Relaxed surfaces of Pd6InBi (P4/mmm)

Miller indices refer to the conventional cell with roughly a = 4.0 Å, c = 8.0 Å. A slab's termination, or an adsorbate's site, needn't be the most stable one. Unless it was free, the lattice is the bulk crystal's, which may come from another functional.

A (112) slab (5 Bi, 5 In and 30 Pd atoms), relaxed in r2SCAN:
40
Lattice="5.7173 0 0 0 9.9152 0 0 0 23.8558" pbc="T T F"
Bi 2.859 3.348 7.217
In 0 8.259 7.247
Pd 1.433 0.776 7.29
Pd 4.285 0.776 7.29
Pd 0 3.364 7.273
Pd 1.411 5.847 7.347
Pd 4.307 5.847 7.347
Pd 2.859 8.27 7.357
Bi 0 1.68 9.547
Pd 2.859 1.692 9.574
Pd 1.436 4.178 9.609
Pd 4.281 4.178 9.609
Pd 0 6.628 9.621
In 2.859 6.616 9.61
Pd 1.422 9.063 9.597
Pd 4.295 9.063 9.597
Pd 0 0.013 11.928
Bi 2.859 0.013 11.928
Pd 1.426 2.532 11.944
Pd 4.291 2.532 11.944
In 0 4.97 11.928
Pd 2.859 4.97 11.928
Pd 1.426 7.408 11.912
Pd 4.291 7.408 11.912
Pd 0 3.312 14.234
In 2.859 3.324 14.246
Pd 1.436 5.763 14.247
Pd 4.281 5.763 14.247
Pd 1.422 0.877 14.258
Pd 4.295 0.877 14.258
Pd 2.859 8.248 14.282
Bi 0 8.26 14.309
Pd 2.859 1.67 16.499
Pd 1.411 4.093 16.509
Pd 4.307 4.093 16.509
In 0 1.681 16.609
Pd 0 6.577 16.583
Bi 2.859 6.593 16.639
Pd 1.433 9.165 16.566
Pd 4.285 9.165 16.566

A (001) slab (2 Bi, 2 In and 12 Pd atoms), relaxed in r2SCAN with the first 8 atoms held:
16
Lattice="4.0427 0 0 0 4.0427 0 0 0 28.59" pbc="T T F"
Pd 2.021 0 11.187
Pd 0 2.021 11.187
Pd 0 0 13.259
Bi 2.021 2.021 13.259
Pd 2.021 0 15.331
Pd 0 2.021 15.331
Pd 0 0 17.31
In 2.021 2.021 17.31
Pd 2.021 0 7.297
Pd 0 2.021 7.297
Pd 0 0 9.23
In 2.021 2.021 9.156
Pd 2.021 0 19.284
Pd 0 2.021 19.284
Pd 0 0 21.24
Bi 2.021 2.021 21.367

A (113) slab (12 Bi, 12 In and 72 Pd atoms), relaxed in r2SCAN:
96
Lattice="5.7173 0 0 0 23.594 0 0 0 26.2379" pbc="T T F"
Bi 2.859 3.075 7.356
Pd 0 2.991 7.451
Pd 1.415 5.378 7.881
Pd 4.302 5.378 7.881
Pd 1.443 17.119 7.951
Pd 4.275 17.119 7.951
In 0 7.736 8.209
In 2.859 19.426 8.214
Pd 2.859 7.702 8.328
Pd 0 19.457 8.324
Pd 1.436 10.056 8.729
Pd 4.282 10.056 8.729
Pd 1.445 21.798 8.71
Pd 4.272 21.798 8.71
Bi 0 0.605 9.043
Pd 2.859 0.776 9.064
Bi 2.859 12.589 9.126
Pd 0 12.531 9.201
Pd 1.418 14.934 9.69
Pd 4.299 14.934 9.69
Pd 1.436 3.186 9.779
Pd 4.282 3.186 9.779
Pd 0 5.579 10.247
In 2.859 5.572 10.245
In 0 17.31 10.237
Pd 2.859 17.321 10.267
Pd 1.421 7.972 10.673
Pd 4.296 7.972 10.673
Pd 1.438 19.739 10.67
Pd 4.279 19.739 10.67
Bi 0 10.462 11.119
Pd 2.859 10.467 11.135
Bi 2.859 22.24 11.093
Pd 0 22.219 11.155
Pd 1.416 1.08 11.598
Pd 4.301 1.08 11.598
Pd 1.433 12.891 11.657
Pd 4.285 12.891 11.657
In 2.859 15.262 12.12
In 0 3.495 12.194
Pd 2.859 3.469 12.193
Pd 0 15.265 12.156
Pd 1.427 5.878 12.63
Pd 4.291 5.878 12.63
Pd 1.435 17.666 12.63
Pd 4.282 17.666 12.63
Pd 0 8.34 13.125
Bi 2.859 8.366 13.114
Bi 0 20.12 13.124
Pd 2.859 20.145 13.113
Pd 1.424 10.819 13.608
Pd 4.294 10.819 13.608
Pd 1.432 22.607 13.607
Pd 4.285 22.607 13.607
Pd 0 1.422 14.045
In 2.859 1.396 14.044
In 0 13.224 14.118
Pd 2.859 13.221 14.082
Pd 1.443 3.811 14.64
Pd 4.275 3.811 14.64
Pd 1.426 15.594 14.581
Pd 4.291 15.594 14.581
Bi 0 6.245 15.145
Pd 2.859 6.266 15.083
Pd 0 18.018 15.103
Bi 2.859 18.023 15.119
Pd 1.42 8.746 15.567
Pd 4.297 8.746 15.567
Pd 1.437 20.514 15.565
Pd 4.28 20.514 15.565
Pd 0 11.164 15.971
In 2.859 11.175 16.001
In 0 22.913 15.993
Pd 2.859 22.906 15.991
Pd 1.423 1.705 16.459
Pd 4.294 1.705 16.459
Pd 1.441 13.551 16.548
Pd 4.277 13.551 16.548
Pd 2.859 15.954 17.037
Bi 0 15.896 17.112
Pd 0 4.115 17.173
Bi 2.859 4.286 17.195
Pd 1.413 6.687 17.528
Pd 4.304 6.687 17.528
Pd 1.423 18.429 17.509
Pd 4.294 18.429 17.509
Pd 2.859 9.028 17.914
Pd 0 20.784 17.91
In 0 9.059 18.024
In 2.859 20.75 18.028
Pd 1.416 11.366 18.287
Pd 4.301 11.366 18.287
Pd 1.444 23.108 18.357
Pd 4.274 23.108 18.357
Pd 2.859 1.9 18.787
Bi 0 1.816 18.882

A (111) slab (8 Bi, 8 In and 48 Pd atoms), relaxed in r2SCAN:
64
Lattice="5.7173 0 0 0 17.1808 0 0 0 25.2428" pbc="T T F"
Pd 0 3.723 7.347
Bi 2.859 3.663 7.343
Pd 1.422 1.362 8.04
Pd 4.295 1.362 8.04
Pd 1.401 9.864 8.032
Pd 4.316 9.864 8.032
In 2.859 7.598 8.564
In 0 16.225 8.594
Pd 0 7.576 8.67
Pd 2.859 16.28 8.72
Pd 1.445 5.28 9.213
Pd 4.273 5.28 9.213
Pd 1.406 13.971 9.309
Pd 4.312 13.971 9.309
Bi 2.859 11.576 9.677
Pd 0 11.549 9.783
Bi 0 2.877 10.013
Pd 2.859 2.883 10.035
Pd 1.436 9.023 10.596
Pd 4.281 9.023 10.596
Pd 1.42 0.46 10.684
Pd 4.297 0.46 10.684
Pd 2.859 6.662 11.232
In 0 6.673 11.268
Pd 0 15.3 11.317
In 2.859 15.295 11.322
Pd 1.437 12.929 11.904
Pd 4.281 12.929 11.904
Pd 1.418 4.367 12.003
Pd 4.299 4.367 12.003
Bi 0 10.531 12.474
Pd 2.859 10.542 12.478
Pd 0 1.883 12.765
Bi 2.859 1.893 12.769
Pd 1.44 8.057 13.24
Pd 4.277 8.057 13.24
Pd 1.422 16.677 13.339
Pd 4.295 16.677 13.339
In 0 14.31 13.921
Pd 2.859 14.305 13.926
Pd 0 5.763 14.011
In 2.859 5.751 13.975
Pd 1.423 3.402 14.647
Pd 4.295 3.402 14.647
Pd 1.438 11.964 14.558
Pd 4.279 11.964 14.558
Pd 0 9.541 15.207
Bi 2.859 9.548 15.23
Pd 2.859 0.875 15.46
Bi 0 0.849 15.566
Pd 1.453 15.634 15.934
Pd 4.264 15.634 15.934
Pd 1.414 7.145 16.03
Pd 4.303 7.145 16.03
Pd 0 13.325 16.523
Pd 2.859 4.848 16.573
In 2.859 13.38 16.649
In 0 4.827 16.679
Pd 1.458 2.56 17.21
Pd 4.26 2.56 17.21
Pd 1.436 11.063 17.202
Pd 4.281 11.063 17.202
Pd 2.859 8.701 17.896
Bi 0 8.762 17.9

A (112) slab (4 Bi, 4 In and 24 Pd atoms), relaxed in r2SCAN:
32
Lattice="5.7173 0 0 0 9.9152 0 0 0 21.5203" pbc="T T F"
Bi 2.859 3.324 7.203
Pd 1.429 0.767 7.296
Pd 4.288 0.767 7.296
Pd 0 3.35 7.282
In 0 8.254 7.257
Pd 1.409 5.842 7.357
Pd 4.309 5.842 7.357
Pd 2.859 8.263 7.363
Bi 0 1.662 9.554
Pd 2.859 1.686 9.571
Pd 1.436 4.169 9.601
Pd 4.281 4.169 9.601
Pd 0 6.624 9.633
In 2.859 6.613 9.616
Pd 1.426 9.06 9.603
Pd 4.291 9.06 9.603
Pd 1.432 2.529 11.917
Pd 4.285 2.529 11.917
In 0 4.976 11.905
Pd 2.859 4.965 11.887
Pd 1.422 7.419 11.919
Pd 4.295 7.419 11.919
Pd 0 9.902 11.95
Bi 2.859 0.012 11.967
Pd 1.43 0.907 14.224
Pd 4.288 0.907 14.224
Pd 0 3.326 14.157
Pd 1.45 5.747 14.163
Pd 4.267 5.747 14.163
Pd 2.859 8.239 14.238
In 2.859 3.335 14.263
Bi 0 8.265 14.317

A (112) slab with C added as an adsorbate (8 Bi, 1 C, 8 In and 48 Pd atoms), relaxed in r2SCAN with the first 32 atoms held:
65
Lattice="-11.4345 0 0 -5.7173 -9.9152 0 0 0 21.5203" pbc="T T F"
Pd -15.723 -9.148 6.046
Pd -12.863 -9.148 6.046
Pd -10.006 -9.148 6.046
Pd -7.146 -9.148 6.046
Bi -14.293 -6.592 5.953
Pd -11.435 -6.565 6.032
Bi -8.576 -6.592 5.953
Pd -5.717 -6.565 6.032
In -11.435 -1.661 6.007
In -5.717 -1.661 6.007
Pd -12.843 -4.073 6.107
Pd -10.026 -4.073 6.107
Pd -7.126 -4.073 6.107
Pd -4.309 -4.073 6.107
Pd -8.576 -1.652 6.113
Pd -2.859 -1.652 6.113
Bi -11.435 -8.254 8.304
Bi -5.717 -8.254 8.304
Pd -14.293 -8.229 8.321
Pd -8.576 -8.229 8.321
Pd -12.871 -5.746 8.351
Pd -9.998 -5.746 8.351
Pd -7.154 -5.746 8.351
Pd -4.281 -5.746 8.351
Pd -11.435 -3.291 8.383
In -8.576 -3.302 8.366
Pd -5.717 -3.291 8.383
In -2.859 -3.302 8.366
Pd -10.008 -0.855 8.353
Pd -7.144 -0.855 8.353
Pd -4.291 -0.855 8.353
Pd -1.426 -0.855 8.353
In -11.435 -4.929 10.584
In -5.717 -4.932 10.646
Pd -5.717 -9.911 10.68
Pd -12.857 -7.355 10.716
Pd -10.012 -7.355 10.716
Pd -7.148 -7.381 10.657
Pd -4.287 -7.381 10.657
Pd -8.585 -4.943 10.659
Pd -2.85 -4.943 10.659
Pd -12.839 -2.506 10.717
Pd -10.03 -2.506 10.717
Pd -7.138 -2.492 10.681
Pd -4.297 -2.492 10.681
Bi -8.57 0 10.701
Pd -5.717 0 10.712
Bi -2.865 0 10.701
Pd -5.717 -6.576 12.908
Pd -7.148 -4.153 12.928
Pd -4.286 -4.153 12.928
Pd -15.702 -8.987 12.968
Pd -12.876 -9.014 12.993
Pd -9.993 -9.014 12.993
Pd -7.167 -8.987 12.968
In -14.385 -6.602 13.013
Pd -11.435 -6.63 13.043
In -8.484 -6.602 13.013
Pd -12.924 -4.176 13.003
Pd -9.945 -4.176 13.003
Pd -8.578 -1.67 13.008
Pd -2.857 -1.67 13.008
Bi -5.717 -1.63 13.108
Bi -11.435 -1.448 13.114
C -11.435 -4.939 13.843

A (112) slab with C added as an adsorbate (8 Bi, 1 C, 8 In and 48 Pd atoms), relaxed in r2SCAN with the first 32 atoms held:
65
Lattice="-11.4345 0 0 -5.7173 -9.9152 0 0 0 21.5203" pbc="T T F"
Pd -15.723 -9.148 6.046
Pd -12.863 -9.148 6.046
Pd -10.006 -9.148 6.046
Pd -7.146 -9.148 6.046
Bi -14.293 -6.592 5.953
Pd -11.435 -6.565 6.032
Bi -8.576 -6.592 5.953
Pd -5.717 -6.565 6.032
In -11.435 -1.661 6.007
In -5.717 -1.661 6.007
Pd -12.843 -4.073 6.107
Pd -10.026 -4.073 6.107
Pd -7.126 -4.073 6.107
Pd -4.309 -4.073 6.107
Pd -8.576 -1.652 6.113
Pd -2.859 -1.652 6.113
Bi -11.435 -8.254 8.304
Bi -5.717 -8.254 8.304
Pd -14.293 -8.229 8.321
Pd -8.576 -8.229 8.321
Pd -12.871 -5.746 8.351
Pd -9.998 -5.746 8.351
Pd -7.154 -5.746 8.351
Pd -4.281 -5.746 8.351
Pd -11.435 -3.291 8.383
In -8.576 -3.302 8.366
Pd -5.717 -3.291 8.383
In -2.859 -3.302 8.366
Pd -10.008 -0.855 8.353
Pd -7.144 -0.855 8.353
Pd -4.291 -0.855 8.353
Pd -1.426 -0.855 8.353
Pd -8.573 -4.954 10.635
Pd -2.862 -4.954 10.635
In -5.717 -4.941 10.638
Bi -14.3 -9.909 10.694
Bi -8.569 -9.909 10.694
Pd -12.867 -7.387 10.661
Pd -10.002 -7.387 10.661
Pd -7.141 -7.392 10.718
Pd -4.294 -7.392 10.718
In -11.435 -4.948 10.651
Pd -12.855 -2.506 10.659
Pd -10.014 -2.506 10.659
Pd -7.137 -2.491 10.674
Pd -4.297 -2.491 10.674
Pd -5.717 -0.024 10.693
Pd -11.435 -0.018 10.8
Pd -12.883 -9.023 12.947
Pd -9.986 -9.023 12.947
Pd -11.435 -6.599 12.914
Pd -12.892 -4.184 12.915
Pd -9.977 -4.184 12.915
Pd -7.159 -4.185 12.901
Pd -4.276 -4.185 12.901
In -14.224 -6.562 13.008
In -8.645 -6.562 13.008
Pd -8.596 -1.649 12.97
Pd -2.839 -1.649 12.97
Pd -5.717 -6.583 13.102
Bi -11.435 -1.802 13.081
Bi -5.717 -1.659 13.108
Pd -15.726 -8.975 13.207
Pd -7.143 -8.975 13.207
C -5.717 -8.155 14.149

A (112) slab with CH3 added as an adsorbate (8 Bi, 1 C, 3 H, 8 In and 48 Pd atoms), relaxed in r2SCAN with the first 32 atoms held:
68
Lattice="-11.4345 0 0 -5.7173 -9.9152 0 0 0 21.5203" pbc="T T F"
Pd -15.723 -9.148 6.046
Pd -12.863 -9.148 6.046
Pd -10.006 -9.148 6.046
Pd -7.146 -9.148 6.046
Bi -14.293 -6.592 5.953
Pd -11.435 -6.565 6.032
Bi -8.576 -6.592 5.953
Pd -5.717 -6.565 6.032
In -11.435 -1.661 6.007
In -5.717 -1.661 6.007
Pd -12.843 -4.073 6.107
Pd -10.026 -4.073 6.107
Pd -7.126 -4.073 6.107
Pd -4.309 -4.073 6.107
Pd -8.576 -1.652 6.113
Pd -2.859 -1.652 6.113
Bi -11.435 -8.254 8.304
Bi -5.717 -8.254 8.304
Pd -14.293 -8.229 8.321
Pd -8.576 -8.229 8.321
Pd -12.871 -5.746 8.351
Pd -9.998 -5.746 8.351
Pd -7.154 -5.746 8.351
Pd -4.281 -5.746 8.351
Pd -11.435 -3.291 8.383
In -8.576 -3.302 8.366
Pd -5.717 -3.291 8.383
In -2.859 -3.302 8.366
Pd -10.008 -0.855 8.353
Pd -7.144 -0.855 8.353
Pd -4.291 -0.855 8.353
Pd -1.426 -0.855 8.353
Pd -8.581 -4.943 10.639
Pd -2.854 -4.943 10.64
Bi -14.297 -9.895 10.723
Bi -8.572 -9.896 10.723
Pd -5.717 -9.912 10.702
Pd -12.872 -7.387 10.662
Pd -9.997 -7.387 10.662
Pd -7.129 -7.358 10.689
Pd -4.306 -7.358 10.689
In -11.434 -4.94 10.655
In -5.717 -4.934 10.672
Pd -12.853 -2.489 10.668
Pd -10.016 -2.489 10.669
Pd -7.14 -2.494 10.676
Pd -4.295 -2.495 10.677
Pd -5.717 -0.018 10.689
Pd -11.434 -6.59 12.902
Pd -12.875 -4.161 12.914
Pd -9.994 -4.161 12.914
Pd -7.163 -4.167 12.928
Pd -4.271 -4.168 12.929
Pd -15.722 -8.983 12.98
Pd -12.86 -9.013 12.965
Pd -10.008 -9.013 12.965
Pd -7.147 -8.984 12.98
In -14.271 -6.575 13.004
In -8.597 -6.575 13.004
Pd -8.583 -1.677 12.985
Pd -2.852 -1.677 12.985
Pd -5.717 -6.547 13.082
Bi -5.717 -1.652 13.078
Bi -11.434 -1.642 13.072
C -5.711 -6.1 15.118
H -6.617 -5.588 15.436
H -4.838 -5.526 15.423
H -5.673 -7.106 15.543
